Relaxed structures from a DFT study of NHN adsorbed on Cu(111)

They can include metastable forms and reference structures, such as a clean host or a free molecule. Learned potentials proposed many of the starting structures, and made any amorphous part.

A slab (Cu64HN2), relaxed in rev-vdW-DF2 with the first 32 atoms held:
67
Lattice="10.2041 0 0 -5.102 8.837 0 0 0 22.5" pbc="T T F"
Cu 1.276 0.736 6
Cu 3.826 0.736 6
Cu 6.378 0.736 6
Cu 8.929 0.736 6
Cu 0 2.946 6
Cu 2.551 2.946 6
Cu 5.102 2.946 6
Cu 7.653 2.946 6
Cu -1.276 5.155 6
Cu 1.275 5.155 6
Cu 3.826 5.155 6
Cu 6.378 5.155 6
Cu -2.551 7.364 6
Cu 0 7.364 6
Cu 2.551 7.364 6
Cu 5.102 7.364 6
Cu 0 0 8.083
Cu 2.551 0 8.083
Cu 5.102 0 8.083
Cu 7.653 0 8.083
Cu -1.276 2.209 8.083
Cu 1.275 2.209 8.083
Cu 3.826 2.209 8.083
Cu 6.378 2.209 8.083
Cu -2.551 4.418 8.083
Cu 0 4.418 8.083
Cu 2.551 4.418 8.083
Cu 5.102 4.418 8.083
Cu -3.827 6.628 8.083
Cu -1.276 6.628 8.083
Cu 1.276 6.628 8.083
Cu 3.826 6.628 8.083
Cu 2.521 1.489 10.149
Cu 7.618 1.49 10.144
Cu -1.307 3.704 10.143
Cu 1.245 3.702 10.143
Cu -0.034 5.913 10.142
Cu 2.52 5.909 10.144
Cu -3.856 8.118 10.148
Cu -1.304 8.118 10.141
Cu 1.24 8.119 10.142
Cu 3.794 8.117 10.143
Cu -0.032 1.491 10.151
Cu 5.066 1.51 10.177
Cu 3.81 3.696 10.166
Cu 6.342 3.702 10.163
Cu -2.6 5.905 10.172
Cu 5.081 5.899 10.162
Cu 3.776 0.738 12.207
Cu 6.348 0.738 12.201
Cu 8.896 0.75 12.211
Cu 1.234 0.759 12.214
Cu 7.665 2.941 12.181
Cu -0.029 2.967 12.211
Cu 2.492 2.957 12.197
Cu -1.294 5.18 12.201
Cu 1.23 5.179 12.206
Cu 3.745 5.204 12.192
Cu -2.578 7.406 12.206
Cu -0.037 7.385 12.209
Cu 2.507 7.391 12.207
Cu 5.062 7.407 12.198
Cu 5.035 2.897 12.303
Cu 6.384 5.237 12.294
N 5.592 4.132 13.678
N 5.51 4.112 14.908
H 5.962 4.948 15.347

A slab (Cu64HN2), relaxed in rev-vdW-DF2 with the first 32 atoms held:
67
Lattice="10.2041 0 0 -5.102 8.837 0 0 0 22.5" pbc="T T F"
Cu 1.276 0.736 6
Cu 3.826 0.736 6
Cu 6.378 0.736 6
Cu 8.929 0.736 6
Cu 0 2.946 6
Cu 2.551 2.946 6
Cu 5.102 2.946 6
Cu 7.653 2.946 6
Cu -1.276 5.155 6
Cu 1.275 5.155 6
Cu 3.826 5.155 6
Cu 6.378 5.155 6
Cu -2.551 7.364 6
Cu 0 7.364 6
Cu 2.551 7.364 6
Cu 5.102 7.364 6
Cu 0 0 8.083
Cu 2.551 0 8.083
Cu 5.102 0 8.083
Cu 7.653 0 8.083
Cu -1.276 2.209 8.083
Cu 1.275 2.209 8.083
Cu 3.826 2.209 8.083
Cu 6.378 2.209 8.083
Cu -2.551 4.418 8.083
Cu 0 4.418 8.083
Cu 2.551 4.418 8.083
Cu 5.102 4.418 8.083
Cu -3.827 6.628 8.083
Cu -1.276 6.628 8.083
Cu 1.276 6.628 8.083
Cu 3.826 6.628 8.083
Cu 7.623 1.496 10.14
Cu -1.307 3.699 10.141
Cu 1.244 3.7 10.143
Cu 3.8 3.7 10.145
Cu 6.348 3.7 10.139
Cu -2.582 5.911 10.139
Cu -0.032 5.912 10.144
Cu 5.073 5.909 10.145
Cu 1.246 8.123 10.144
Cu 3.8 8.123 10.144
Cu -0.007 1.481 10.178
Cu 2.519 1.488 10.168
Cu 5.051 1.485 10.172
Cu 2.521 5.913 10.151
Cu -3.853 8.132 10.165
Cu -1.311 8.135 10.161
Cu 6.356 0.764 12.207
Cu 8.871 0.766 12.209
Cu -0.047 2.991 12.2
Cu 2.518 3.037 12.179
Cu 5.077 2.994 12.199
Cu 7.614 2.974 12.209
Cu -1.31 5.175 12.207
Cu 1.232 5.194 12.212
Cu 3.791 5.196 12.212
Cu 6.339 5.174 12.207
Cu -2.589 7.335 12.182
Cu -0.025 7.383 12.193
Cu 2.513 7.393 12.213
Cu 5.048 7.377 12.194
Cu 1.18 0.763 12.309
Cu 3.842 0.783 12.295
N 2.511 0.662 13.712
N 2.463 0.613 14.94
H 3.412 0.643 15.38

A slab (Cu64HN2), relaxed in rev-vdW-DF2 with the first 32 atoms held:
67
Lattice="10.2041 0 0 -5.102 8.837 0 0 0 22.5" pbc="T T F"
Cu 1.276 0.736 6
Cu 3.826 0.736 6
Cu 6.378 0.736 6
Cu 8.929 0.736 6
Cu 0 2.946 6
Cu 2.551 2.946 6
Cu 5.102 2.946 6
Cu 7.653 2.946 6
Cu -1.276 5.155 6
Cu 1.275 5.155 6
Cu 3.826 5.155 6
Cu 6.378 5.155 6
Cu -2.551 7.364 6
Cu 0 7.364 6
Cu 2.551 7.364 6
Cu 5.102 7.364 6
Cu 0 0 8.083
Cu 2.551 0 8.083
Cu 5.102 0 8.083
Cu 7.653 0 8.083
Cu -1.276 2.209 8.083
Cu 1.275 2.209 8.083
Cu 3.826 2.209 8.083
Cu 6.378 2.209 8.083
Cu -2.551 4.418 8.083
Cu 0 4.418 8.083
Cu 2.551 4.418 8.083
Cu 5.102 4.418 8.083
Cu -3.827 6.628 8.083
Cu -1.276 6.628 8.083
Cu 1.276 6.628 8.083
Cu 3.826 6.628 8.083
Cu -0.029 1.491 10.145
Cu 2.52 1.493 10.14
Cu 5.07 1.494 10.144
Cu -1.303 3.705 10.144
Cu 6.348 3.705 10.144
Cu -2.581 5.915 10.14
Cu -3.856 8.118 10.139
Cu -1.308 8.118 10.141
Cu 1.244 8.119 10.142
Cu 3.8 8.118 10.145
Cu 7.623 1.495 10.151
Cu 1.249 3.714 10.165
Cu 3.791 3.717 10.161
Cu -0.007 5.899 10.178
Cu 2.518 5.906 10.168
Cu 5.051 5.903 10.172
Cu 1.237 0.756 12.207
Cu 3.792 0.757 12.207
Cu 6.334 0.776 12.212
Cu 8.893 0.778 12.212
Cu 2.513 2.917 12.182
Cu -0.054 2.959 12.194
Cu 5.077 2.965 12.194
Cu 7.614 2.975 12.213
Cu -1.333 5.184 12.208
Cu 6.355 5.183 12.207
Cu -2.59 7.393 12.209
Cu -0.048 7.41 12.199
Cu 5.077 7.413 12.199
Cu 2.518 7.456 12.178
Cu 1.179 5.183 12.31
Cu 3.841 5.201 12.297
N 2.508 5.095 13.713
N 2.459 5.057 14.942
H 3.408 5.09 15.382

A slab (Cu64HN2), relaxed in rev-vdW-DF2 with the first 32 atoms held:
67
Lattice="10.2041 0 0 -5.102 8.837 0 0 0 22.5" pbc="T T F"
Cu 1.276 0.736 6
Cu 3.826 0.736 6
Cu 6.378 0.736 6
Cu 8.929 0.736 6
Cu 0 2.946 6
Cu 2.551 2.946 6
Cu 5.102 2.946 6
Cu 7.653 2.946 6
Cu -1.276 5.155 6
Cu 1.275 5.155 6
Cu 3.826 5.155 6
Cu 6.378 5.155 6
Cu -2.551 7.364 6
Cu 0 7.364 6
Cu 2.551 7.364 6
Cu 5.102 7.364 6
Cu 0 0 8.083
Cu 2.551 0 8.083
Cu 5.102 0 8.083
Cu 7.653 0 8.083
Cu -1.276 2.209 8.083
Cu 1.275 2.209 8.083
Cu 3.826 2.209 8.083
Cu 6.378 2.209 8.083
Cu -2.551 4.418 8.083
Cu 0 4.418 8.083
Cu 2.551 4.418 8.083
Cu 5.102 4.418 8.083
Cu -3.827 6.628 8.083
Cu -1.276 6.628 8.083
Cu 1.276 6.628 8.083
Cu 3.826 6.628 8.083
Cu -0.032 1.495 10.143
Cu 2.521 1.492 10.143
Cu 1.241 3.703 10.142
Cu 3.796 3.699 10.144
Cu -2.58 5.909 10.148
Cu -0.028 5.908 10.141
Cu 2.515 5.91 10.141
Cu 5.07 5.907 10.143
Cu -1.306 8.116 10.149
Cu 3.792 8.117 10.144
Cu 5.086 1.486 10.166
Cu 7.617 1.493 10.163
Cu -1.324 3.695 10.172
Cu 6.357 3.689 10.162
Cu -3.858 8.119 10.151
Cu 1.239 8.138 10.177
Cu 3.769 0.748 12.198
Cu 8.941 0.731 12.181
Cu 1.248 0.757 12.211
Cu -0.019 2.97 12.201
Cu 2.506 2.97 12.206
Cu 5.022 2.994 12.193
Cu -1.303 5.196 12.206
Cu 1.238 5.175 12.209
Cu 3.783 5.182 12.207
Cu 6.339 5.197 12.198
Cu -2.592 7.386 12.214
Cu -0.05 7.366 12.207
Cu 2.522 7.365 12.2
Cu 5.07 7.377 12.211
Cu 6.311 0.687 12.303
Cu 7.66 3.027 12.294
N 6.868 1.922 13.678
N 6.783 1.903 14.908
H 7.237 2.736 15.349

A slab (Cu64HN2), relaxed in rev-vdW-DF2 with the first 32 atoms held:
67
Lattice="10.2041 0 0 -5.102 8.837 0 0 0 22.5" pbc="T T F"
Cu 1.276 0.736 6
Cu 3.826 0.736 6
Cu 6.378 0.736 6
Cu 8.929 0.736 6
Cu 0 2.946 6
Cu 2.551 2.946 6
Cu 5.102 2.946 6
Cu 7.653 2.946 6
Cu -1.276 5.155 6
Cu 1.275 5.155 6
Cu 3.826 5.155 6
Cu 6.378 5.155 6
Cu -2.551 7.364 6
Cu 0 7.364 6
Cu 2.551 7.364 6
Cu 5.102 7.364 6
Cu 0 0 8.083
Cu 2.551 0 8.083
Cu 5.102 0 8.083
Cu 7.653 0 8.083
Cu -1.276 2.209 8.083
Cu 1.275 2.209 8.083
Cu 3.826 2.209 8.083
Cu 6.378 2.209 8.083
Cu -2.551 4.418 8.083
Cu 0 4.418 8.083
Cu 2.551 4.418 8.083
Cu 5.102 4.418 8.083
Cu -3.827 6.628 8.083
Cu -1.276 6.628 8.083
Cu 1.276 6.628 8.083
Cu 3.826 6.628 8.083
Cu -0.034 1.493 10.138
Cu 2.517 1.49 10.134
Cu -1.306 3.695 10.138
Cu 1.24 3.701 10.138
Cu 3.793 3.696 10.14
Cu 6.349 3.702 10.145
Cu -2.58 5.911 10.147
Cu 2.515 5.907 10.137
Cu 5.07 5.908 10.146
Cu -3.858 8.12 10.141
Cu 3.792 8.12 10.14
Cu 5.087 1.482 10.168
Cu 7.606 1.483 10.169
Cu -0.036 5.928 10.177
Cu -1.288 8.11 10.172
Cu 1.23 8.129 10.193
Cu 1.232 0.76 12.205
Cu 3.748 0.778 12.167
Cu 8.918 0.76 12.193
Cu -0.034 2.965 12.203
Cu 2.509 2.967 12.202
Cu 5.057 2.996 12.197
Cu 7.628 2.994 12.203
Cu -1.333 5.148 12.195
Cu 1.25 5.151 12.194
Cu 3.792 5.17 12.208
Cu 6.332 5.181 12.21
Cu -2.616 7.379 12.197
Cu 2.555 7.357 12.166
Cu 5.068 7.384 12.208
Cu 6.386 0.838 12.305
Cu -0.072 7.321 12.338
N 6.005 0.186 14.139
N 0.293 7.951 14.144
H 6.238 0.578 15.079
